Relaxed surfaces of LaNi12B6 (Cmc21)

Miller indices refer to the conventional cell with roughly a = 9.6 Å, b = 7.4 Å, c = 11.1 Å. A slab's termination, or an adsorbate's site, needn't be the most stable one. Unless it was free, the lattice is the bulk crystal's, which may come from another functional.

A (110) slab (24 B, 4 La and 48 Ni atoms), relaxed in r2SCAN:
76
Lattice="6.0229 0 0 0 11.0031 0 0 0 27.3734" pbc="T T F"
Ni 2.261 0.601 7.954
B 2.185 9.691 8.101
Ni 3.326 8.188 8.716
La 5.21 0.017 8.822
Ni 3.449 2.672 8.774
B 5.163 7.423 8.931
Ni 0.914 8.41 9.023
Ni 1.006 2.41 9.113
Ni 5.485 4.342 9.141
Ni 2.015 4.754 9.493
B 2.14 6.75 9.452
B 2.517 1.246 9.766
Ni 2.34 10.222 9.948
Ni 3.96 6.189 9.983
B 3.819 4.152 10.118
Ni 0.34 6.387 10.185
Ni 5.029 2.441 10.593
B 0.639 3.769 10.6
Ni 4.953 8.443 10.576
B 0.762 9.268 10.881
Ni 2.49 2.903 11.026
Ni 2.377 7.981 11.012
Ni 1.033 0.894 11.188
B 3.642 9.672 11.458
Ni 3.485 0.693 11.568
Ni 5.123 4.755 11.655
B 4.97 6.739 11.771
Ni 5.446 10.276 12.113
B 5.292 1.26 12.241
Ni 1.931 9.915 12.439
Ni 0.474 2.907 12.501
Ni 0.386 8.007 12.475
B 2.218 1.855 12.733
La 2.181 5.504 12.669
Ni 3.922 8.181 12.849
Ni 4.037 2.68 12.99
B 5.39 4.169 13.568
Ni 0.731 0.704 13.663
Ni 5.176 6.206 13.71
B 0.516 9.671 13.806
Ni 1.869 8.182 14.383
Ni 1.984 2.679 14.525
B 3.688 7.356 14.641
La 3.725 0.003 14.705
Ni 5.52 2.505 14.898
Ni 3.975 4.413 14.934
Ni 5.432 8.409 14.873
B 0.614 6.762 15.133
Ni 0.46 4.775 15.26
B 0.936 1.238 15.602
Ni 0.783 10.256 15.718
Ni 2.421 6.194 15.805
B 2.264 4.171 15.915
Ni 4.873 6.396 16.186
Ni 3.416 8.405 16.347
Ni 3.529 2.479 16.362
B 5.144 3.767 16.493
Ni 0.953 2.942 16.797
Ni 0.877 7.942 16.78
B 5.267 9.271 16.773
Ni 5.566 0.886 17.188
B 2.087 9.654 17.256
Ni 1.946 0.687 17.39
Ni 3.566 4.721 17.426
B 3.389 6.747 17.607
B 3.766 1.248 17.921
Ni 3.891 10.255 17.88
Ni 0.421 9.844 18.233
Ni 4.9 7.911 18.261
B 0.743 1.922 18.442
Ni 4.992 2.908 18.35
La 0.697 5.519 18.551
Ni 2.457 8.174 18.6
Ni 2.58 2.686 18.657
B 3.722 4.189 19.272
Ni 3.645 6.102 19.419

A (112) slab (36 B, 6 La and 72 Ni atoms), relaxed in r2SCAN with the first 46 atoms held:
114
Lattice="6.0229 0 0 -2.953 16.0233 0 0 0 28.5259" pbc="T T F"
Ni 0.965 3.982 11.979
Ni -2.563 14.392 12.016
Ni 3.417 0.87 12.051
Ni -0.953 8.771 12.156
Ni 2.54 8.375 12.265
Ni 0.948 0.712 12.515
Ni 5.012 5.363 12.642
Ni 2.563 5.778 12.585
B 2.408 10.476 12.59
B 2.08 2.339 12.707
La -0.752 12.04 12.95
B 2.012 13.555 13.238
Ni 0.531 7.249 13.328
B 0.795 5.244 13.521
Ni -0.531 15.05 13.528
Ni 2.002 15.606 13.582
Ni 1.01 9.62 13.718
Ni 4.021 7.272 13.886
Ni 2.268 3.826 14.094
B -0.696 8.737 14.232
Ni 3.523 9.655 14.188
Ni 2.22 11.775 14.152
La 5.24 2.61 14.29
B 3.751 5.292 14.315
B 2.182 8.043 14.263
B -2.182 15.938 14.373
Ni 2.295 1.354 14.462
Ni -2.54 13.924 14.591
Ni 2.005 6.142 14.953
Ni 0.953 13.793 14.98
Ni -0.464 5.67 15.085
B 0.696 15.868 15.064
B 3.693 11.123 15.536
Ni -0.524 10.238 15.605
B 0.737 11.913 15.629
Ni 0.658 8.05 15.705
B 2.476 2.811 15.819
Ni -1.01 15.304 15.917
Ni 1.925 10.158 16.016
Ni 2.5 15.772 15.978
Ni -1.071 12.66 16.05
Ni 3.535 4.537 16.155
Ni 1.005 4.141 16.264
Ni 2.483 12.501 16.514
Ni 1.028 1.544 16.584
B 0.873 6.242 16.589
B -0.449 11.362 8.043
Ni -1.974 12.593 8.33
Ni 0.451 13.083 8.381
Ni 4.101 10.09 8.633
Ni 0.496 9.705 8.739
B -1.931 14.527 8.705
La 3.71 0.256 9.049
Ni 2.048 11.495 9.306
B 0.444 1.798 9.41
B 2.33 9.464 9.522
Ni 4.02 3.272 9.613
Ni 0.493 3.714 9.606
Ni 2.528 13.914 9.714
Ni -0.501 11.505 10.039
Ni -2.236 16.015 10.029
Ni 3.774 8.098 10.096
B 2.343 4.136 10.317
La 0.744 6.835 10.289
B -0.762 9.459 10.255
B 3.671 12.309 10.318
B 0.843 12.976 10.292
Ni -0.962 13.889 10.266
Ni 3.807 5.564 10.474
Ni 2.003 2.127 10.552
B 5.209 4.139 11.005
Ni 3.512 10.376 10.966
Ni 5.427 1.985 11.054
Ni 1.064 9.88 11.116
B 5.236 0.08 11.603
Ni 1.011 14.479 11.625
B -0.797 15.379 11.555
Ni 2.166 12.274 11.706
B 4.002 7.045 11.778
Ni 3.481 3.521 11.935
Ni 3.473 1.115 16.629
B -2.399 14.124 16.747
La 3.738 7.772 16.942
B 0.415 9.342 17.232
Ni 5.024 3.001 17.276
Ni 3.975 10.804 17.496
B 5.301 0.971 17.606
Ni 0.471 11.402 17.569
Ni -0.54 5.38 17.666
Ni 2.462 3.043 17.914
Ni 0.651 7.558 18.103
Ni -2.18 15.621 18.069
B 3.752 4.523 18.234
Ni 1.949 5.414 18.231
B 2.179 1.029 18.327
La 0.824 14.444 18.341
B 0.624 3.825 18.364
B 2.32 11.751 18.445
Ni 1.975 9.668 18.47
Ni -2.176 13.102 18.468
Ni 0.473 1.915 18.923
Ni 4.009 1.498 18.965
Ni -0.592 9.575 19.028
B -0.825 11.678 19.047
Ni 3.93 6.118 19.495
Ni 5.053 3.87 19.556
B 2.146 6.945 19.566
B -0.789 7.619 19.685
Ni 0.311 5.987 19.905
Ni 3.514 11.002 19.86
Ni 0.994 11.402 19.907
Ni 3.438 8.467 19.968
Ni 1.015 8.3 20.378
B 2.082 9.875 20.525

A (001) slab (12 B, 2 La and 24 Ni atoms), relaxed in r2SCAN with the first 13 atoms held:
38
Lattice="6.0229 0 0 -1.5349 5.824 0 0 0 25.9051" pbc="T T F"
B 2.306 2.992 11.531
B 3.615 0.086 11.985
B -0.839 3.518 11.985
Ni 3.478 4.513 12.218
Ni 3.83 2.007 12.584
Ni 0.965 4.215 12.584
La 0.752 0.976 13.322
Ni 5.012 3.667 14.014
Ni 2.268 5.781 14.014
Ni 2.563 3.326 14.258
B 4.011 1.879 14.571
B 0.795 4.357 14.571
B 3.751 4.868 15.181
La 3.756 4.874 8.031
Ni 2.213 0.072 8.604
Ni -0.494 2.158 8.604
Ni 1.932 2.507 8.776
B 3.687 1.48 8.977
B 0.492 3.942 8.977
B 0.74 0.96 9.635
Ni 3.94 3.04 10.27
Ni 1.936 4.585 10.27
Ni 4.935 0.685 10.489
Ni -0.595 4.947 10.489
Ni 2.48 1.141 10.747
Ni 0.471 2.689 10.747
Ni 2.519 1.211 15.748
Ni 0.529 2.745 15.748
Ni 5.053 0.835 16.021
Ni -0.48 5.099 16.021
Ni 4 3.14 16.25
Ni 2.017 4.669 16.25
B 2.146 2.784 17.122
B 5.321 2.307 17.431
B 0.875 5.733 17.431
Ni 0.958 1.243 17.606
Ni 3.473 1.526 17.961
Ni 0.591 3.747 17.961

A (113) slab (48 B, 8 La and 96 Ni atoms), relaxed in r2SCAN with the first 58 atoms held:
152
Lattice="6.0229 0 0 -1.4181 20.648 0 0 0 28.4649" pbc="T T F"
Ni 5.07 6.565 12.039
Ni 2.54 6.155 12.069
Ni 2.193 10.098 12.277
Ni -1.005 16.077 12.322
B -0.647 18.095 12.499
Ni 1.01 12.265 12.603
B 0.795 2.84 12.695
B -0.795 13.146 12.707
Ni 2.487 15.873 12.679
B 2.408 8.153 12.795
La 5.24 0.108 12.939
Ni 0.531 4.845 12.894
Ni 0.877 19.49 12.865
Ni 2.268 1.338 12.983
Ni 3.46 12.106 12.991
B 2.272 13.903 12.951
B 2.231 17.892 13.163
Ni 4.021 4.759 13.446
B 3.751 2.734 13.484
La 5.271 9.619 13.451
Ni 0.464 14.554 13.509
Ni 1.01 7.096 13.736
Ni 4.017 14.309 13.934
Ni 0.525 17.174 13.891
B 2.182 5.443 13.965
B 2.012 11.049 14.027
Ni 4.034 17.621 14.041
B 5.326 6.129 14.069
Ni 3.523 7.039 14.204
Ni 5.558 2.956 14.312
Ni 2.005 3.445 14.274
B -0.873 15.868 14.438
B 2.476 0.009 14.478
Ni 2.22 9.126 14.58
Ni -0.531 12.459 14.601
Ni 2.002 12.994 14.762
Ni 2.059 18.847 14.959
Ni -0.39 19.266 14.984
Ni 3.535 1.637 15.143
Ni 1.005 1.227 15.173
Ni 0.658 5.17 15.381
Ni 3.483 11.149 15.426
B 3.841 13.167 15.602
Ni 5.498 7.337 15.707
B 3.693 8.218 15.81
Ni 0.953 10.945 15.782
B 3.865 18.56 15.799
B 0.873 3.225 15.898
Ni -0.658 14.561 15.968
La 2.287 15.828 16.043
Ni 3.601 20.565 15.998
Ni 1.925 7.178 16.095
B 0.737 8.975 16.055
Ni -0.685 17.058 16.086
B 0.696 12.964 16.267
Ni 1.068 20.479 16.55
La 3.736 4.69 16.555
B 0.798 18.453 16.587
B 0.414 0.276 8.099
Ni 4.032 1.662 8.492
B -0.484 9.899 8.472
Ni -0.776 19.039 8.492
Ni 0.48 2.127 8.582
Ni 4.104 8.551 8.837
Ni 0.505 8.161 8.87
Ni 4.067 11.103 9.009
Ni 0.515 11.453 9.104
Ni 1.99 0.372 9.225
Ni 3.789 14.972 9.27
B 2.351 2.375 9.358
Ni 2.561 17.206 9.546
B 2.335 7.759 9.599
B 0.71 18.053 9.61
Ni 5.379 0.133 9.711
B 4.025 13.055 9.687
Ni 3.824 3.733 9.765
La 0.756 5.055 9.83
Ni 2.085 9.781 9.779
B 3.792 18.78 9.821
Ni 3.782 6.314 9.885
Ni -1.026 17.037 9.872
B 5.205 2.245 10.04
B 5.268 7.625 10.313
La 0.76 14.555 10.303
Ni 1.972 19.468 10.372
Ni -0.491 9.682 10.477
Ni 2.556 12.072 10.628
Ni 3.489 1.446 10.819
Ni 0.982 1.927 10.938
B 3.691 10.409 10.9
B 3.518 15.974 10.895
Ni -0.476 19.23 10.865
B 0.855 11.076 10.996
Ni 5.063 11.994 11.099
Ni 1.069 7.866 11.235
Ni 3.529 8.374 11.189
B 2.064 0.157 11.336
B 3.998 4.948 11.322
Ni 3.766 14.046 11.483
Ni 0.993 17.352 11.474
Ni 3.537 17.928 11.673
Ni 5.02 3.141 11.862
Ni 2.554 3.565 11.867
Ni 4.956 9.633 16.616
Ni 5.483 2.168 16.821
Ni 5.022 12.227 17.01
B 0.644 0.511 17.072
B 0.413 6.132 17.133
Ni 2.473 9.373 17.051
Ni 2.49 12.684 17.15
B 3.782 1.179 17.225
Ni 1.977 2.091 17.354
Ni 2.603 18.744 17.438
Ni -0.946 19.169 17.409
Ni 0.653 4.208 17.644
B 3.619 10.917 17.582
B -0.473 15.714 17.581
Ni 3.979 7.518 17.671
Ni 0.469 8.086 17.861
Ni 0.534 13.919 18.04
Ni 4.072 14.353 18.069
Ni 4.041 16.925 18.186
Ni 0.603 17.343 18.206
Ni 1.972 6.209 18.409
Ni 5.189 0.285 18.488
Ni 3.964 2.467 18.792
B 2.321 8.255 18.79
B 2.163 3.259 19.029
Ni 5.439 6.01 18.95
B 2.351 13.566 18.986
Ni 0.336 2.318 19.122
Ni 3.843 9.57 19.075
B 3.939 19.028 19.064
La 0.808 10.904 19.181
Ni 3.813 12.121 19.167
B 5.237 3.973 19.26
Ni 2.024 15.626 19.259
B 5.201 8.067 19.37
La 0.839 20.425 19.526
Ni 3.438 4.713 19.637
B -0.798 13.473 19.635
Ni -0.45 15.537 19.653
Ni 2.516 17.845 19.813
Ni 1.024 4.486 20.022
Ni 3.519 7.231 20.025
B 3.736 16.22 20.084
B 0.772 17.019 20.143
Ni 0.999 7.636 20.157
Ni -1.045 17.801 20.258
Ni 1.018 13.653 20.386
Ni 3.585 14.245 20.442
B 2.08 6.009 20.46

A (111) slab (24 B, 4 La and 48 Ni atoms), relaxed in r2SCAN with the first 29 atoms held:
76
Lattice="6.0229 0 0 1.5349 12.4494 0 0 0 25.7047" pbc="T T F"
B 5.326 2.599 10.945
Ni 4.021 1.1 11.088
B 2.182 1.952 11.197
B 6.76 6.056 11.247
B 3.693 5.277 11.412
Ni 4.952 6.898 11.406
B 2.33 11.512 11.393
B 3.615 8.5 11.556
Ni 5.498 4.462 11.762
Ni 2.483 6.897 11.896
B 5.286 11.813 12.13
Ni 1.925 4.518 12.177
Ni 3.803 10.353 12.391
Ni 2.005 0.374 12.461
Ni 0.658 2.421 12.56
Ni 7.093 12.418 12.737
La 6.775 9.265 12.967
Ni 6.489 6.17 13.269
Ni 3.957 5.626 13.397
Ni 3.83 8.13 13.534
B 6.5 4.118 13.603
La 3.736 2.591 13.817
B 2.306 6.739 13.912
B 0.873 0.993 13.978
Ni 5.07 11.689 14.115
Ni 2.54 11.349 14.345
B 4.011 9.947 14.351
B 5.184 6.895 14.589
Ni 1.948 4.902 14.765
La 2.201 11.959 8.075
Ni 2.025 8.811 8.165
Ni 5.552 8.412 8.32
Ni 5.364 10.852 8.477
B 1.986 6.927 8.602
B 3.876 9.444 8.697
La 5.249 5.333 8.785
B 2.547 3.584 8.965
B 3.999 0.284 9.12
Ni 4.933 2.052 9.068
Ni 2.512 1.636 9.175
B 6.747 9.664 9.37
Ni 3.538 7.619 9.578
Ni 2.255 5.414 9.775
Ni 0.946 7.647 10.093
Ni 1.017 3.308 10.164
Ni 2.519 9.829 10.321
Ni 4.091 11.743 10.304
Ni 0.528 0.921 10.53
Ni 5.015 9.375 10.46
Ni 6.555 11.354 10.543
Ni 3.528 3.457 10.664
Ni 0.669 2.732 15.01
Ni 5.427 4.897 15.206
Ni 5.48 0.529 15.268
Ni 2.554 8.99 15.438
Ni 0.933 7.056 15.52
Ni 3.502 6.61 15.599
Ni 5.002 8.593 15.659
Ni 6.543 10.598 15.671
Ni 1.95 0.748 15.793
B 5.287 12.355 16.078
Ni 4 10.849 16.25
B 2.159 11.742 16.423
B 5.236 3.286 16.484
Ni 3.44 4.188 16.493
B 2.148 2.624 16.589
B 6.831 8.778 16.592
B 2.102 5.758 16.673
Ni 3.929 1.81 16.777
Ni 1.013 4.162 16.945
Ni 0.313 1.811 17.211
B 3.693 9.058 17.202
Ni 2.261 7.654 17.438
Ni 2.01 10.106 17.549
Ni 6.586 12.138 17.539
Ni 5.527 9.68 17.734
